Relaxed structures from a DFT study of an adlayer of atomic N on Pt(111)

They can include metastable forms and reference structures, such as a clean host or a free molecule. Learned potentials proposed many of the starting structures, and made any amorphous part.

A slab (NPt76), relaxed in rev-vdW-DF2 with the first 38 atoms held:
77
Lattice="12.1874 0 0 -6.0937 10.5546 0 0 0 22.5" pbc="T T F"
Pt 0 0 6
Pt 4.811 0.555 6
Pt 9.622 1.111 6
Pt 2.245 1.667 6
Pt 7.056 2.222 6
Pt -0.321 2.777 6
Pt 4.49 3.333 6
Pt 9.301 3.889 6
Pt 1.924 4.444 6
Pt 6.735 5 6
Pt -0.641 5.555 6
Pt 4.169 6.111 6
Pt -3.207 6.666 6
Pt 1.604 7.222 6
Pt 6.414 7.777 6
Pt -0.962 8.333 6
Pt 3.849 8.888 6
Pt -3.528 9.444 6
Pt 1.283 9.999 6
Pt 3.207 0.37 8.283
Pt 8.018 0.926 8.283
Pt 0.641 1.481 8.283
Pt 5.452 2.037 8.283
Pt 10.263 2.592 8.283
Pt 2.886 3.148 8.283
Pt 7.697 3.703 8.283
Pt 0.321 4.259 8.283
Pt 5.132 4.814 8.283
Pt -2.245 5.37 8.283
Pt 2.566 5.925 8.283
Pt 7.377 6.481 8.283
Pt 0 7.036 8.283
Pt 4.811 7.592 8.283
Pt -2.566 8.147 8.283
Pt 2.245 8.703 8.283
Pt -5.132 9.258 8.283
Pt -0.321 9.814 8.283
Pt 4.49 10.369 8.283
Pt 1.606 0.188 10.534
Pt 6.418 0.73 10.537
Pt 11.232 1.299 10.539
Pt 3.851 1.846 10.536
Pt 8.659 2.404 10.533
Pt 6.093 3.517 10.534
Pt -1.277 4.07 10.535
Pt 8.335 5.183 10.538
Pt -1.601 6.848 10.536
Pt -4.174 7.955 10.531
Pt 5.453 9.069 10.536
Pt -1.916 9.62 10.532
Pt 2.886 10.177 10.536
Pt 1.297 2.981 10.573
Pt 3.524 4.632 10.569
Pt 0.974 5.736 10.568
Pt 5.752 6.289 10.575
Pt 3.205 7.394 10.568
Pt 0.657 8.494 10.577
Pt 0.014 0.005 12.832
Pt 4.817 0.541 12.837
Pt 9.616 1.125 12.83
Pt 2.255 1.632 12.837
Pt 7.07 2.225 12.835
Pt -0.337 2.759 12.839
Pt 4.533 3.281 12.815
Pt 9.302 3.878 12.829
Pt 6.769 4.986 12.842
Pt -0.696 5.55 12.813
Pt -3.212 6.674 12.835
Pt 6.446 7.794 12.839
Pt -0.992 8.346 12.844
Pt 3.877 8.944 12.812
Pt -3.522 9.439 12.822
Pt 1.282 10.035 12.844
Pt 4.291 6.123 12.944
Pt 1.534 7.32 12.946
Pt 1.883 4.333 12.951
N 2.569 5.93 13.799

A slab (N3Pt76), relaxed in rev-vdW-DF2 with the first 38 atoms held:
79
Lattice="12.1874 0 0 -6.0937 10.5546 0 0 0 22.5" pbc="T T F"
Pt 0 0 6
Pt 4.811 0.555 6
Pt 9.622 1.111 6
Pt 2.245 1.667 6
Pt 7.056 2.222 6
Pt -0.321 2.777 6
Pt 4.49 3.333 6
Pt 9.301 3.889 6
Pt 1.924 4.444 6
Pt 6.735 5 6
Pt -0.641 5.555 6
Pt 4.169 6.111 6
Pt -3.207 6.666 6
Pt 1.604 7.222 6
Pt 6.414 7.777 6
Pt -0.962 8.333 6
Pt 3.849 8.888 6
Pt -3.528 9.444 6
Pt 1.283 9.999 6
Pt 3.207 0.37 8.283
Pt 8.018 0.926 8.283
Pt 0.641 1.481 8.283
Pt 5.452 2.037 8.283
Pt 10.263 2.592 8.283
Pt 2.886 3.148 8.283
Pt 7.697 3.703 8.283
Pt 0.321 4.259 8.283
Pt 5.132 4.814 8.283
Pt -2.245 5.37 8.283
Pt 2.566 5.925 8.283
Pt 7.377 6.481 8.283
Pt 0 7.036 8.283
Pt 4.811 7.592 8.283
Pt -2.566 8.147 8.283
Pt 2.245 8.703 8.283
Pt -5.132 9.258 8.283
Pt -0.321 9.814 8.283
Pt 4.49 10.369 8.283
Pt 3.848 1.846 10.521
Pt 8.666 2.394 10.55
Pt 1.272 2.955 10.549
Pt 8.339 5.18 10.52
Pt 3.207 7.4 10.52
Pt 1.593 0.175 10.554
Pt 6.418 0.733 10.55
Pt 11.227 1.291 10.637
Pt 6.104 3.498 10.56
Pt -1.273 4.061 10.552
Pt 3.512 4.619 10.561
Pt 0.96 5.733 10.554
Pt 5.78 6.308 10.557
Pt -1.576 6.83 10.565
Pt -4.171 7.96 10.551
Pt 0.647 8.542 10.564
Pt 5.457 9.079 10.551
Pt -1.95 9.608 10.565
Pt 2.89 10.193 10.554
Pt 4.788 0.554 12.808
Pt 2.298 1.67 12.798
Pt 4.499 3.331 12.841
Pt 9.269 3.922 12.796
Pt 6.728 4.999 12.833
Pt 4.175 6.096 12.834
Pt -3.198 6.636 12.808
Pt 1.626 7.234 12.807
Pt 3.835 8.833 12.793
Pt 7.003 2.282 12.942
Pt -0.339 2.737 12.947
Pt 2.012 4.452 12.945
Pt 6.389 7.692 12.947
Pt -0.96 8.329 12.855
Pt 12.16 0.036 12.953
Pt 9.662 1.111 12.952
Pt -0.678 5.628 12.963
Pt -3.442 9.43 12.96
Pt 1.238 9.924 12.965
N 7.981 0.922 13.92
N 0.344 4.285 13.915
N -5.115 9.227 13.913

A slab (N3Pt76), relaxed in rev-vdW-DF2 with the first 38 atoms held:
79
Lattice="12.1874 0 0 -6.0937 10.5546 0 0 0 22.5" pbc="T T F"
Pt 0 0 6
Pt 4.811 0.555 6
Pt 9.622 1.111 6
Pt 2.245 1.667 6
Pt 7.056 2.222 6
Pt -0.321 2.777 6
Pt 4.49 3.333 6
Pt 9.301 3.889 6
Pt 1.924 4.444 6
Pt 6.735 5 6
Pt -0.641 5.555 6
Pt 4.169 6.111 6
Pt -3.207 6.666 6
Pt 1.604 7.222 6
Pt 6.414 7.777 6
Pt -0.962 8.333 6
Pt 3.849 8.888 6
Pt -3.528 9.444 6
Pt 1.283 9.999 6
Pt 3.207 0.37 8.283
Pt 8.018 0.926 8.283
Pt 0.641 1.481 8.283
Pt 5.452 2.037 8.283
Pt 10.263 2.592 8.283
Pt 2.886 3.148 8.283
Pt 7.697 3.703 8.283
Pt 0.321 4.259 8.283
Pt 5.132 4.814 8.283
Pt -2.245 5.37 8.283
Pt 2.566 5.925 8.283
Pt 7.377 6.481 8.283
Pt 0 7.036 8.283
Pt 4.811 7.592 8.283
Pt -2.566 8.147 8.283
Pt 2.245 8.703 8.283
Pt -5.132 9.258 8.283
Pt -0.321 9.814 8.283
Pt 4.49 10.369 8.283
Pt 8.65 2.4 10.516
Pt 0.648 8.504 10.517
Pt 5.457 9.077 10.52
Pt 2.887 10.18 10.525
Pt 1.623 0.191 10.557
Pt 6.383 0.732 10.56
Pt 11.239 1.318 10.558
Pt 3.855 1.868 10.589
Pt 1.297 2.942 10.588
Pt 6.076 3.523 10.556
Pt -1.274 4.062 10.552
Pt 3.51 4.618 10.589
Pt 8.308 5.187 10.559
Pt 0.964 5.714 10.555
Pt 5.766 6.289 10.552
Pt -1.594 6.811 10.56
Pt 3.224 7.378 10.559
Pt -4.144 7.981 10.557
Pt -1.926 9.633 10.553
Pt 9.608 1.096 12.83
Pt 7.11 2.167 12.814
Pt 9.267 3.864 12.796
Pt -3.206 6.655 12.846
Pt 1.614 7.281 12.816
Pt 6.42 7.81 12.797
Pt -0.93 8.306 12.796
Pt 3.845 8.908 12.827
Pt 1.304 9.984 12.831
Pt 6.036 10.528 12.813
Pt 2.205 1.679 12.931
Pt 4.502 3.289 12.931
Pt 1.959 4.465 12.931
Pt 4.93 0.54 12.956
Pt -0.389 2.68 12.956
Pt 6.826 5.016 12.952
Pt -0.705 5.619 12.955
Pt 4.118 6.217 12.954
Pt -3.552 9.342 12.959
N 3.236 0.337 13.88
N 0.284 4.246 13.888
N 5.142 4.855 13.884

A slab (N3Pt76), relaxed in rev-vdW-DF2 with the first 38 atoms held:
79
Lattice="12.1874 0 0 -6.0937 10.5546 0 0 0 22.5" pbc="T T F"
Pt 0 0 6
Pt 4.811 0.555 6
Pt 9.622 1.111 6
Pt 2.245 1.667 6
Pt 7.056 2.222 6
Pt -0.321 2.777 6
Pt 4.49 3.333 6
Pt 9.301 3.889 6
Pt 1.924 4.444 6
Pt 6.735 5 6
Pt -0.641 5.555 6
Pt 4.169 6.111 6
Pt -3.207 6.666 6
Pt 1.604 7.222 6
Pt 6.414 7.777 6
Pt -0.962 8.333 6
Pt 3.849 8.888 6
Pt -3.528 9.444 6
Pt 1.283 9.999 6
Pt 3.207 0.37 8.283
Pt 8.018 0.926 8.283
Pt 0.641 1.481 8.283
Pt 5.452 2.037 8.283
Pt 10.263 2.592 8.283
Pt 2.886 3.148 8.283
Pt 7.697 3.703 8.283
Pt 0.321 4.259 8.283
Pt 5.132 4.814 8.283
Pt -2.245 5.37 8.283
Pt 2.566 5.925 8.283
Pt 7.377 6.481 8.283
Pt 0 7.036 8.283
Pt 4.811 7.592 8.283
Pt -2.566 8.147 8.283
Pt 2.245 8.703 8.283
Pt -5.132 9.258 8.283
Pt -0.321 9.814 8.283
Pt 4.49 10.369 8.283
Pt 11.228 1.292 10.519
Pt 8.661 2.412 10.549
Pt 3.527 4.619 10.52
Pt 0.949 5.721 10.547
Pt 5.448 9.047 10.52
Pt 2.88 10.176 10.523
Pt 1.628 0.169 10.553
Pt 6.406 0.762 10.6
Pt 3.855 1.828 10.555
Pt 1.293 2.926 10.563
Pt 6.103 3.517 10.553
Pt -1.293 4.08 10.6
Pt 8.34 5.183 10.55
Pt 5.788 6.276 10.565
Pt -1.594 6.846 10.553
Pt 3.177 7.387 10.561
Pt -4.152 7.983 10.562
Pt 0.633 8.515 10.553
Pt -1.9 9.617 10.591
Pt 9.67 1.053 12.811
Pt -0.321 2.734 12.844
Pt 4.476 3.36 12.796
Pt 1.954 4.41 12.813
Pt 4.162 6.107 12.837
Pt -3.236 6.664 12.8
Pt 6.392 7.783 12.847
Pt 3.862 8.864 12.831
Pt 1.343 10.017 12.821
Pt 6.063 10.526 12.791
Pt 1.692 7.216 12.939
Pt -0.978 8.36 12.927
Pt 4.902 0.566 12.967
Pt 2.186 1.716 12.953
Pt 7.074 2.166 12.95
Pt 9.369 3.863 12.955
Pt 6.67 5.073 12.952
Pt -0.642 5.455 12.951
Pt -3.576 9.361 12.966
N 3.202 0.37 13.892
N 7.685 3.739 13.917
N 0.019 7.016 13.899

A slab (N3Pt76), relaxed in rev-vdW-DF2 with the first 38 atoms held:
79
Lattice="12.1874 0 0 -6.0937 10.5546 0 0 0 22.5" pbc="T T F"
Pt 0 0 6
Pt 4.811 0.555 6
Pt 9.622 1.111 6
Pt 2.245 1.667 6
Pt 7.056 2.222 6
Pt -0.321 2.777 6
Pt 4.49 3.333 6
Pt 9.301 3.889 6
Pt 1.924 4.444 6
Pt 6.735 5 6
Pt -0.641 5.555 6
Pt 4.169 6.111 6
Pt -3.207 6.666 6
Pt 1.604 7.222 6
Pt 6.414 7.777 6
Pt -0.962 8.333 6
Pt 3.849 8.888 6
Pt -3.528 9.444 6
Pt 1.283 9.999 6
Pt 3.207 0.37 8.283
Pt 8.018 0.926 8.283
Pt 0.641 1.481 8.283
Pt 5.452 2.037 8.283
Pt 10.263 2.592 8.283
Pt 2.886 3.148 8.283
Pt 7.697 3.703 8.283
Pt 0.321 4.259 8.283
Pt 5.132 4.814 8.283
Pt -2.245 5.37 8.283
Pt 2.566 5.925 8.283
Pt 7.377 6.481 8.283
Pt 0 7.036 8.283
Pt 4.811 7.592 8.283
Pt -2.566 8.147 8.283
Pt 2.245 8.703 8.283
Pt -5.132 9.258 8.283
Pt -0.321 9.814 8.283
Pt 4.49 10.369 8.283
Pt 6.414 0.733 10.549
Pt 3.854 1.843 10.549
Pt 6.099 3.505 10.55
Pt -1.283 4.068 10.518
Pt 8.341 5.176 10.525
Pt -1.596 6.856 10.519
Pt -4.166 7.967 10.522
Pt 1.574 0.187 10.559
Pt 11.219 1.296 10.552
Pt 8.65 2.375 10.603
Pt 1.302 2.987 10.556
Pt 3.549 4.616 10.589
Pt 0.998 5.738 10.555
Pt 5.753 6.286 10.559
Pt 3.225 7.407 10.59
Pt 0.664 8.485 10.561
Pt 5.444 9.074 10.555
Pt -1.912 9.645 10.561
Pt 2.894 10.175 10.552
Pt 2.213 1.638 12.817
Pt -0.312 2.82 12.805
Pt 9.327 3.912 12.833
Pt 6.813 5.039 12.818
Pt -0.675 5.562 12.793
Pt -3.175 6.676 12.829
Pt 6.489 7.744 12.812
Pt -0.982 8.31 12.836
Pt -3.526 9.425 12.838
Pt 1.256 9.981 12.796
Pt 7.137 2.251 12.947
Pt 4.483 3.35 12.915
Pt 3.844 8.834 12.922
Pt 4.766 0.457 12.952
Pt 9.605 1.188 12.954
Pt 1.893 4.353 12.958
Pt 4.306 6.111 12.966
Pt 1.538 7.282 12.957
Pt -6.009 10.547 12.953
N 5.462 1.996 13.9
N 2.584 5.923 13.851
N 4.501 10.371 13.902

A slab (N6Pt76), relaxed in rev-vdW-DF2 with the first 38 atoms held:
82
Lattice="12.1874 0 0 -6.0937 10.5546 0 0 0 22.5" pbc="T T F"
Pt 0 0 6
Pt 4.811 0.555 6
Pt 9.622 1.111 6
Pt 2.245 1.667 6
Pt 7.056 2.222 6
Pt -0.321 2.777 6
Pt 4.49 3.333 6
Pt 9.301 3.889 6
Pt 1.924 4.444 6
Pt 6.735 5 6
Pt -0.641 5.555 6
Pt 4.169 6.111 6
Pt -3.207 6.666 6
Pt 1.604 7.222 6
Pt 6.414 7.777 6
Pt -0.962 8.333 6
Pt 3.849 8.888 6
Pt -3.528 9.444 6
Pt 1.283 9.999 6
Pt 3.207 0.37 8.283
Pt 8.018 0.926 8.283
Pt 0.641 1.481 8.283
Pt 5.452 2.037 8.283
Pt 10.263 2.592 8.283
Pt 2.886 3.148 8.283
Pt 7.697 3.703 8.283
Pt 0.321 4.259 8.283
Pt 5.132 4.814 8.283
Pt -2.245 5.37 8.283
Pt 2.566 5.925 8.283
Pt 7.377 6.481 8.283
Pt 0 7.036 8.283
Pt 4.811 7.592 8.283
Pt -2.566 8.147 8.283
Pt 2.245 8.703 8.283
Pt -5.132 9.258 8.283
Pt -0.321 9.814 8.283
Pt 4.49 10.369 8.283
Pt 1.275 2.964 10.524
Pt -1.302 4.063 10.546
Pt 5.761 6.28 10.532
Pt -1.613 6.857 10.545
Pt 0.639 8.512 10.514
Pt 5.447 9.07 10.516
Pt 1.584 0.192 10.586
Pt 6.416 0.745 10.555
Pt 11.209 1.3 10.559
Pt 3.839 1.871 10.586
Pt 6.09 3.509 10.552
Pt 3.523 4.617 10.598
Pt 8.322 5.169 10.576
Pt 0.954 5.737 10.609
Pt 3.208 7.401 10.606
Pt -4.153 7.941 10.553
Pt -1.927 9.65 10.572
Pt 2.875 10.189 10.559
Pt 8.655 2.404 10.653
Pt 6.431 7.782 12.78
Pt -3.563 9.428 12.847
Pt 4.719 0.496 12.915
Pt -0.346 2.769 12.881
Pt 1.896 4.468 12.945
Pt 6.784 5.023 12.898
Pt -0.657 5.566 12.89
Pt 4.106 6.192 12.926
Pt -1.029 8.352 12.919
Pt 3.848 8.862 12.916
Pt 1.259 9.983 12.876
Pt -6.06 10.515 12.925
Pt 9.604 1.115 12.975
Pt 2.21 1.619 12.955
Pt 7.1 2.183 12.956
Pt 4.474 3.336 13.018
Pt 9.278 3.831 12.972
Pt -3.256 6.725 12.968
Pt 1.591 7.212 12.95
N 5.482 1.911 13.987
N 1.252 2.958 13.989
N 5.173 4.957 13.956
N -2.276 5.378 13.971
N 0.591 8.517 13.987
N 4.512 10.34 13.996

A slab (N6Pt76), relaxed in rev-vdW-DF2 with the first 38 atoms held:
82
Lattice="12.1874 0 0 -6.0937 10.5546 0 0 0 22.5" pbc="T T F"
Pt 0 0 6
Pt 4.811 0.555 6
Pt 9.622 1.111 6
Pt 2.245 1.667 6
Pt 7.056 2.222 6
Pt -0.321 2.777 6
Pt 4.49 3.333 6
Pt 9.301 3.889 6
Pt 1.924 4.444 6
Pt 6.735 5 6
Pt -0.641 5.555 6
Pt 4.169 6.111 6
Pt -3.207 6.666 6
Pt 1.604 7.222 6
Pt 6.414 7.777 6
Pt -0.962 8.333 6
Pt 3.849 8.888 6
Pt -3.528 9.444 6
Pt 1.283 9.999 6
Pt 3.207 0.37 8.283
Pt 8.018 0.926 8.283
Pt 0.641 1.481 8.283
Pt 5.452 2.037 8.283
Pt 10.263 2.592 8.283
Pt 2.886 3.148 8.283
Pt 7.697 3.703 8.283
Pt 0.321 4.259 8.283
Pt 5.132 4.814 8.283
Pt -2.245 5.37 8.283
Pt 2.566 5.925 8.283
Pt 7.377 6.481 8.283
Pt 0 7.036 8.283
Pt 4.811 7.592 8.283
Pt -2.566 8.147 8.283
Pt 2.245 8.703 8.283
Pt -5.132 9.258 8.283
Pt -0.321 9.814 8.283
Pt 4.49 10.369 8.283
Pt 1.614 0.184 10.539
Pt 0.978 5.742 10.532
Pt -1.605 6.848 10.534
Pt 5.439 9.07 10.533
Pt 6.39 0.721 10.563
Pt 11.197 1.313 10.568
Pt 3.851 1.858 10.563
Pt 8.661 2.393 10.556
Pt 1.28 2.933 10.58
Pt 6.111 3.491 10.566
Pt -1.27 4.096 10.562
Pt 3.567 4.638 10.559
Pt 8.325 5.149 10.59
Pt 5.781 6.291 10.558
Pt 3.213 7.389 10.613
Pt -4.189 7.979 10.581
Pt 0.665 8.522 10.563
Pt -1.916 9.598 10.566
Pt 2.894 10.192 10.598
Pt 0.016 0.03 12.772
Pt 1.971 4.428 12.783
Pt -3.235 6.65 12.807
Pt 4.802 0.508 12.919
Pt 7.023 2.233 12.895
Pt -0.218 2.84 12.93
Pt 4.48 3.243 12.901
Pt -0.634 5.534 12.904
Pt 1.675 7.206 12.927
Pt 6.482 7.794 12.941
Pt -1.008 8.315 12.925
Pt 3.82 8.978 12.896
Pt -3.561 9.355 12.946
Pt 1.224 9.916 12.898
Pt 2.203 1.718 12.956
Pt 9.309 3.957 12.951
Pt 6.809 4.993 12.959
Pt 9.674 1.125 13.053
Pt 4.172 6.109 13.063
N 3.152 0.344 13.949
N 7.914 0.873 13.935
N 0.026 7.023 13.945
N 10.365 2.712 14.012
N 5.191 4.675 13.978
N 4.853 7.744 13.972

A slab (N6Pt76), relaxed in rev-vdW-DF2 with the first 38 atoms held:
82
Lattice="12.1874 0 0 -6.0937 10.5546 0 0 0 22.5" pbc="T T F"
Pt 0 0 6
Pt 4.811 0.555 6
Pt 9.622 1.111 6
Pt 2.245 1.667 6
Pt 7.056 2.222 6
Pt -0.321 2.777 6
Pt 4.49 3.333 6
Pt 9.301 3.889 6
Pt 1.924 4.444 6
Pt 6.735 5 6
Pt -0.641 5.555 6
Pt 4.169 6.111 6
Pt -3.207 6.666 6
Pt 1.604 7.222 6
Pt 6.414 7.777 6
Pt -0.962 8.333 6
Pt 3.849 8.888 6
Pt -3.528 9.444 6
Pt 1.283 9.999 6
Pt 3.207 0.37 8.283
Pt 8.018 0.926 8.283
Pt 0.641 1.481 8.283
Pt 5.452 2.037 8.283
Pt 10.263 2.592 8.283
Pt 2.886 3.148 8.283
Pt 7.697 3.703 8.283
Pt 0.321 4.259 8.283
Pt 5.132 4.814 8.283
Pt -2.245 5.37 8.283
Pt 2.566 5.925 8.283
Pt 7.377 6.481 8.283
Pt 0 7.036 8.283
Pt 4.811 7.592 8.283
Pt -2.566 8.147 8.283
Pt 2.245 8.703 8.283
Pt -5.132 9.258 8.283
Pt -0.321 9.814 8.283
Pt 4.49 10.369 8.283
Pt 6.425 0.744 10.532
Pt 1.276 2.962 10.522
Pt -1.596 6.849 10.547
Pt 5.475 9.06 10.522
Pt 2.901 10.187 10.534
Pt 1.622 0.193 10.558
Pt 11.229 1.282 10.62
Pt 3.855 1.878 10.572
Pt 8.69 2.42 10.566
Pt 6.119 3.504 10.56
Pt -1.273 4.083 10.597
Pt 3.529 4.633 10.56
Pt 8.327 5.179 10.568
Pt 0.942 5.749 10.593
Pt 5.784 6.302 10.57
Pt 3.201 7.368 10.581
Pt -4.15 7.948 10.575
Pt 0.657 8.54 10.562
Pt -1.935 9.604 10.594
Pt 4.801 0.562 12.805
Pt 3.882 8.863 12.782
Pt 0.004 0.006 12.918
Pt 2.32 1.692 12.941
Pt 7.044 2.223 12.921
Pt 4.517 3.281 12.928
Pt 9.286 3.809 12.907
Pt 1.917 4.479 12.885
Pt 6.776 4.994 12.918
Pt -3.231 6.718 12.905
Pt 1.7 7.282 12.934
Pt 6.412 7.737 12.924
Pt -0.971 8.433 12.948
Pt 1.299 9.987 12.897
Pt 9.71 1.079 12.957
Pt -0.317 2.737 12.951
Pt -0.625 5.574 13.015
Pt 4.144 6.15 12.962
Pt -3.471 9.499 12.971
N 8.047 0.915 13.957
N 1.313 2.979 13.986
N 5.14 4.808 13.958
N -2.366 5.34 13.951
N 0.073 7.168 13.981
N -5.122 9.234 13.97

A slab (N6Pt76), relaxed in rev-vdW-DF2 with the first 38 atoms held:
82
Lattice="12.1874 0 0 -6.0937 10.5546 0 0 0 22.5" pbc="T T F"
Pt 0 0 6
Pt 4.811 0.555 6
Pt 9.622 1.111 6
Pt 2.245 1.667 6
Pt 7.056 2.222 6
Pt -0.321 2.777 6
Pt 4.49 3.333 6
Pt 9.301 3.889 6
Pt 1.924 4.444 6
Pt 6.735 5 6
Pt -0.641 5.555 6
Pt 4.169 6.111 6
Pt -3.207 6.666 6
Pt 1.604 7.222 6
Pt 6.414 7.777 6
Pt -0.962 8.333 6
Pt 3.849 8.888 6
Pt -3.528 9.444 6
Pt 1.283 9.999 6
Pt 3.207 0.37 8.283
Pt 8.018 0.926 8.283
Pt 0.641 1.481 8.283
Pt 5.452 2.037 8.283
Pt 10.263 2.592 8.283
Pt 2.886 3.148 8.283
Pt 7.697 3.703 8.283
Pt 0.321 4.259 8.283
Pt 5.132 4.814 8.283
Pt -2.245 5.37 8.283
Pt 2.566 5.925 8.283
Pt 7.377 6.481 8.283
Pt 0 7.036 8.283
Pt 4.811 7.592 8.283
Pt -2.566 8.147 8.283
Pt 2.245 8.703 8.283
Pt -5.132 9.258 8.283
Pt -0.321 9.814 8.283
Pt 4.49 10.369 8.283
Pt 1.273 2.952 10.518
Pt -1.61 6.851 10.527
Pt -1.954 9.632 10.544
Pt 1.602 0.181 10.56
Pt 6.443 0.722 10.572
Pt 11.217 1.26 10.619
Pt 3.855 1.866 10.58
Pt 8.685 2.422 10.565
Pt 6.111 3.497 10.551
Pt -1.276 4.057 10.554
Pt 3.522 4.622 10.554
Pt 8.324 5.179 10.575
Pt 0.948 5.75 10.602
Pt 5.782 6.297 10.569
Pt 3.217 7.37 10.567
Pt -4.168 7.948 10.575
Pt 0.665 8.53 10.568
Pt 5.433 9.048 10.562
Pt 2.889 10.173 10.562
Pt 4.824 0.535 12.813
Pt -0.969 8.367 12.788
Pt 9.672 1.096 12.939
Pt 2.314 1.657 12.934
Pt 7.057 2.278 12.892
Pt -0.33 2.699 12.939
Pt 4.515 3.248 12.925
Pt 9.338 3.866 12.93
Pt 1.88 4.427 12.912
Pt 6.8 5.008 12.923
Pt -0.622 5.58 12.909
Pt 4.129 6.079 12.917
Pt -3.22 6.726 12.918
Pt 1.559 7.124 12.922
Pt 6.402 7.729 12.928
Pt 3.87 8.843 12.916
Pt 6.08 10.541 12.922
Pt -3.442 9.478 12.974
Pt 1.232 9.98 13.076
N 5.155 4.783 13.932
N 8.042 1.032 13.989
N 1.288 2.923 13.996
N -2.252 5.406 13.96
N 2.278 8.566 13.989
N -5.1 9.229 13.954

A slab (N7Pt76), relaxed in rev-vdW-DF2 with the first 38 atoms held:
83
Lattice="12.1874 0 0 -6.0937 10.5546 0 0 0 22.5" pbc="T T F"
Pt 0 0 6
Pt 4.811 0.555 6
Pt 9.622 1.111 6
Pt 2.245 1.667 6
Pt 7.056 2.222 6
Pt -0.321 2.777 6
Pt 4.49 3.333 6
Pt 9.301 3.889 6
Pt 1.924 4.444 6
Pt 6.735 5 6
Pt -0.641 5.555 6
Pt 4.169 6.111 6
Pt -3.207 6.666 6
Pt 1.604 7.222 6
Pt 6.414 7.777 6
Pt -0.962 8.333 6
Pt 3.849 8.888 6
Pt -3.528 9.444 6
Pt 1.283 9.999 6
Pt 3.207 0.37 8.283
Pt 8.018 0.926 8.283
Pt 0.641 1.481 8.283
Pt 5.452 2.037 8.283
Pt 10.263 2.592 8.283
Pt 2.886 3.148 8.283
Pt 7.697 3.703 8.283
Pt 0.321 4.259 8.283
Pt 5.132 4.814 8.283
Pt -2.245 5.37 8.283
Pt 2.566 5.925 8.283
Pt 7.377 6.481 8.283
Pt 0 7.036 8.283
Pt 4.811 7.592 8.283
Pt -2.566 8.147 8.283
Pt 2.245 8.703 8.283
Pt -5.132 9.258 8.283
Pt -0.321 9.814 8.283
Pt 4.49 10.369 8.283
Pt 6.419 0.746 10.547
Pt 1.279 2.964 10.52
Pt 6.09 3.528 10.544
Pt -1.291 4.052 10.544
Pt -1.604 6.858 10.542
Pt 0.639 8.513 10.508
Pt 5.461 9.072 10.533
Pt 2.879 10.188 10.547
Pt 1.593 0.185 10.598
Pt 11.228 1.276 10.595
Pt 3.843 1.877 10.578
Pt 8.656 2.413 10.633
Pt 3.534 4.628 10.595
Pt 8.325 5.174 10.57
Pt 0.961 5.738 10.61
Pt 5.78 6.317 10.565
Pt 3.214 7.404 10.605
Pt -4.149 7.946 10.565
Pt -1.942 9.651 10.598
Pt 4.778 0.53 12.896
Pt 9.549 1.147 12.938
Pt 2.247 1.669 12.911
Pt 7.076 2.221 12.946
Pt -0.336 2.755 12.899
Pt 6.794 5.031 12.911
Pt -0.622 5.551 12.892
Pt 4.109 6.185 12.925
Pt -3.188 6.678 12.923
Pt 6.423 7.75 12.895
Pt -0.97 8.347 12.912
Pt 3.831 8.87 12.905
Pt -3.447 9.44 12.932
Pt 1.262 9.995 12.871
Pt 12.177 0.003 13.028
Pt 4.486 3.353 13.022
Pt 9.293 3.834 12.957
Pt 1.907 4.475 12.951
Pt 1.608 7.213 12.958
N 5.488 1.94 14.023
N 1.267 2.966 13.996
N 5.18 4.963 13.972
N -2.233 5.352 13.984
N 0.629 8.525 14.006
N -5.039 9.17 13.995
N 4.357 10.368 14.017

A slab (N7Pt76), relaxed in rev-vdW-DF2 with the first 38 atoms held:
83
Lattice="12.1874 0 0 -6.0937 10.5546 0 0 0 22.5" pbc="T T F"
Pt 0 0 6
Pt 4.811 0.555 6
Pt 9.622 1.111 6
Pt 2.245 1.667 6
Pt 7.056 2.222 6
Pt -0.321 2.777 6
Pt 4.49 3.333 6
Pt 9.301 3.889 6
Pt 1.924 4.444 6
Pt 6.735 5 6
Pt -0.641 5.555 6
Pt 4.169 6.111 6
Pt -3.207 6.666 6
Pt 1.604 7.222 6
Pt 6.414 7.777 6
Pt -0.962 8.333 6
Pt 3.849 8.888 6
Pt -3.528 9.444 6
Pt 1.283 9.999 6
Pt 3.207 0.37 8.283
Pt 8.018 0.926 8.283
Pt 0.641 1.481 8.283
Pt 5.452 2.037 8.283
Pt 10.263 2.592 8.283
Pt 2.886 3.148 8.283
Pt 7.697 3.703 8.283
Pt 0.321 4.259 8.283
Pt 5.132 4.814 8.283
Pt -2.245 5.37 8.283
Pt 2.566 5.925 8.283
Pt 7.377 6.481 8.283
Pt 0 7.036 8.283
Pt 4.811 7.592 8.283
Pt -2.566 8.147 8.283
Pt 2.245 8.703 8.283
Pt -5.132 9.258 8.283
Pt -0.321 9.814 8.283
Pt 4.49 10.369 8.283
Pt 1.597 0.175 10.518
Pt 3.857 1.843 10.524
Pt -4.184 7.951 10.548
Pt 6.421 0.702 10.557
Pt 11.236 1.289 10.553
Pt 8.64 2.39 10.56
Pt 1.257 3.003 10.575
Pt 6.101 3.525 10.556
Pt -1.28 4.092 10.559
Pt 3.54 4.612 10.56
Pt 8.344 5.157 10.554
Pt 0.972 5.77 10.6
Pt 5.765 6.304 10.604
Pt -1.629 6.855 10.557
Pt 3.182 7.397 10.595
Pt 0.651 8.489 10.596
Pt 5.44 9.04 10.6
Pt -1.929 9.622 10.619
Pt 2.904 10.187 10.557
Pt 2.23 1.679 12.769
Pt -0.011 0.073 12.883
Pt 4.76 0.497 12.931
Pt 9.625 1.075 12.902
Pt 7.082 2.183 12.92
Pt -0.252 2.79 12.944
Pt 4.46 3.321 12.903
Pt 9.268 3.89 12.904
Pt 1.916 4.369 12.923
Pt 6.713 4.892 12.9
Pt -0.678 5.513 12.893
Pt 4.217 6.084 12.898
Pt -3.187 6.65 12.891
Pt -1.014 8.378 12.92
Pt 3.91 8.892 12.896
Pt -3.506 9.467 12.932
Pt 1.259 10.026 12.89
Pt 6.397 7.774 13.063
Pt 1.586 7.2 13.362
N 5.438 2.011 13.95
N 10.275 2.591 13.936
N 7.421 6.334 13.966
N 2.336 8.896 14.04
N -5.118 9.399 13.999
N 2.701 5.729 14.071
N -0.248 7 14.068
